Relaxed surfaces of BaNiAs2O7 (P-1)

Miller indices refer to the conventional cell with roughly a = 5.5 Å, b = 7.6 Å, c = 7.8 Å, alpha = 102.0°, beta = 91.9°, gamma = 95.3°. A slab's termination, or an adsorbate's site, needn't be the most stable one. Unless it was free, the lattice is the bulk crystal's, which may come from another functional.

A (010) slab (8 As, 4 Ba, 4 Ni and 28 O atoms), relaxed in r2SCAN+U with the first 24 atoms held:
44
Lattice="7.8318 0 0 -0.4432 10.9625 0 0 0 22.8977" pbc="T T F"
As 1.054 1.05 8.573
O 5.667 2.493 8.648
As 0.833 6.531 8.573
O 5.445 7.974 8.648
O 5.629 5.217 9.124
O 5.408 10.698 9.124
Ni 7.112 3.732 9.307
Ni 6.891 9.213 9.307
O 0.83 2.448 9.468
O 0.756 5.12 9.488
O 0.609 7.929 9.468
O 0.534 10.601 9.488
O 3.777 1.146 10.928
O 3.63 3.955 10.908
O 3.556 6.627 10.928
O 3.408 9.437 10.908
Ni 5.105 5.344 11.088
Ni 4.884 10.825 11.088
O 6.588 3.859 11.271
O 6.367 9.34 11.271
O 6.773 1.102 11.747
O 6.551 6.583 11.747
As 3.553 2.544 11.822
As 3.332 8.025 11.822
O 4.947 0.48 6.713
O 4.726 5.959 6.712
O 7.584 0.938 7.389
O 7.362 6.42 7.389
O 2.481 1.108 7.747
O 2.259 6.589 7.747
As 5.9 0.976 7.935
As 5.678 6.457 7.935
Ba 3.302 3.911 8.177
Ba 3.08 9.393 8.178
Ba 1.085 5.164 12.218
Ba 0.863 10.645 12.218
As 6.539 2.618 12.46
As 6.318 8.099 12.461
O 2.127 2.486 12.649
O 1.905 7.968 12.649
O 4.856 2.656 13.007
O 4.634 8.137 13.007
O 7.493 3.115 13.683
O 7.27 8.598 13.684

A (010) slab with CO added as an adsorbate (8 As, 4 Ba, 1 C, 4 Ni and 29 O atoms), relaxed in r2SCAN+U with the first 14 atoms held:
46
Lattice="7.8318 0 0 -0.4432 10.9625 0 0 0 22.8977" pbc="T T F"
O 4.947 0.48 6.713
O 4.726 5.959 6.713
O 7.584 0.938 7.39
O 7.362 6.42 7.39
O 2.481 1.108 7.747
O 2.259 6.589 7.748
As 5.9 0.976 7.936
As 5.678 6.457 7.936
Ba 3.302 3.911 8.178
Ba 3.08 9.393 8.179
As 1.054 1.05 8.574
O 5.667 2.493 8.649
As 0.833 6.531 8.574
O 5.445 7.974 8.649
O 5.646 5.245 9.169
O 5.422 10.726 9.169
Ni 7.081 3.732 9.349
O 0.81 2.489 9.409
O 0.588 7.968 9.412
Ni 6.86 9.216 9.353
O 0.737 5.134 9.527
O 0.516 10.615 9.525
O 3.669 3.921 10.817
O 3.437 9.397 10.827
O 3.761 1.077 11.097
Ni 5.131 5.363 11.105
O 3.541 6.549 11.117
Ni 4.903 10.842 11.105
O 6.557 3.872 11.268
O 6.329 9.352 11.269
As 3.509 2.57 11.822
As 3.286 8.046 11.834
O 6.696 1.133 11.997
O 6.48 6.618 11.995
Ba 1.041 5.223 12.255
Ba 0.841 10.704 12.27
As 6.469 2.712 12.549
O 2.053 2.587 12.598
O 1.828 8.044 12.61
As 6.25 8.197 12.551
O 4.771 2.8 13.044
O 4.551 8.284 13.05
O 7.403 3.301 13.747
O 7.181 8.784 13.752
C 3.263 10.885 14.473
O 4.05 10.955 15.27

A (010) slab with H2O added as an adsorbate (8 As, 4 Ba, 2 H, 4 Ni and 29 O atoms), relaxed in r2SCAN+U with the first 14 atoms held:
47
Lattice="7.8318 0 0 -0.4432 10.9625 0 0 0 22.8977" pbc="T T F"
O 4.947 0.48 6.713
O 4.726 5.959 6.713
O 7.584 0.938 7.39
O 7.362 6.42 7.39
O 2.481 1.108 7.747
O 2.259 6.589 7.748
As 5.9 0.976 7.936
As 5.678 6.457 7.936
Ba 3.302 3.911 8.178
Ba 3.08 9.393 8.179
As 1.054 1.05 8.574
O 5.667 2.493 8.649
As 0.833 6.531 8.574
O 5.445 7.974 8.649
O 5.652 5.246 9.17
O 5.414 10.728 9.172
O 0.812 2.493 9.403
Ni 7.084 3.732 9.358
O 0.585 7.964 9.419
Ni 6.858 9.219 9.365
O 0.74 5.135 9.529
O 0.512 10.616 9.522
O 3.723 3.894 10.776
O 3.437 9.38 10.817
Ni 5.135 5.362 11.102
O 3.528 6.53 11.125
Ni 4.881 10.838 11.106
O 3.72 1.058 11.179
O 6.592 3.892 11.296
O 6.321 9.355 11.285
As 3.499 2.591 11.83
As 3.277 8.036 11.83
O 6.675 1.141 11.949
O 6.465 6.619 11.995
Ba 1.04 5.272 12.247
Ba 0.83 10.685 12.322
As 6.456 2.701 12.534
O 2.041 2.697 12.59
O 1.818 8.032 12.603
As 6.23 8.193 12.561
O 4.771 2.833 13.044
O 4.531 8.277 13.053
O 7.391 3.218 13.779
O 7.157 8.749 13.779
H 0.386 1.826 14.494
O 0.745 0.93 14.688
H 0.127 0.521 15.301

A (010) slab (8 As, 4 Ba, 4 Ni and 28 O atoms), relaxed in r2SCAN+U with the first 14 atoms held:
44
Lattice="7.8318 0 0 -0.4432 10.9625 0 0 0 22.8977" pbc="T T F"
O 4.947 0.48 6.713
O 4.726 5.959 6.713
O 7.584 0.938 7.39
O 7.362 6.42 7.39
O 2.481 1.108 7.747
O 2.259 6.589 7.748
As 5.9 0.976 7.936
As 5.678 6.457 7.936
Ba 3.302 3.911 8.178
Ba 3.08 9.393 8.179
As 1.054 1.05 8.574
O 5.667 2.493 8.649
As 0.833 6.531 8.574
O 5.445 7.974 8.649
O 5.644 5.246 9.17
O 5.422 10.727 9.169
O 0.809 2.487 9.411
Ni 7.081 3.733 9.351
O 0.588 7.969 9.411
Ni 6.859 9.214 9.35
O 0.738 5.134 9.526
O 0.517 10.616 9.528
O 3.677 3.906 10.813
O 3.457 9.385 10.812
O 3.753 1.056 11.143
Ni 5.131 5.36 11.108
O 3.533 6.538 11.14
Ni 4.908 10.842 11.107
O 6.564 3.879 11.27
O 6.341 9.36 11.269
As 3.514 2.569 11.836
As 3.293 8.05 11.835
O 6.7 1.141 11.991
O 6.481 6.624 11.989
Ba 1.044 5.23 12.258
Ba 0.819 10.712 12.262
As 6.254 8.201 12.55
O 2.054 2.595 12.607
As 6.475 2.718 12.551
O 1.834 8.075 12.607
O 4.778 2.814 13.048
O 4.558 8.295 13.048
O 7.412 3.303 13.748
O 7.192 8.786 13.745
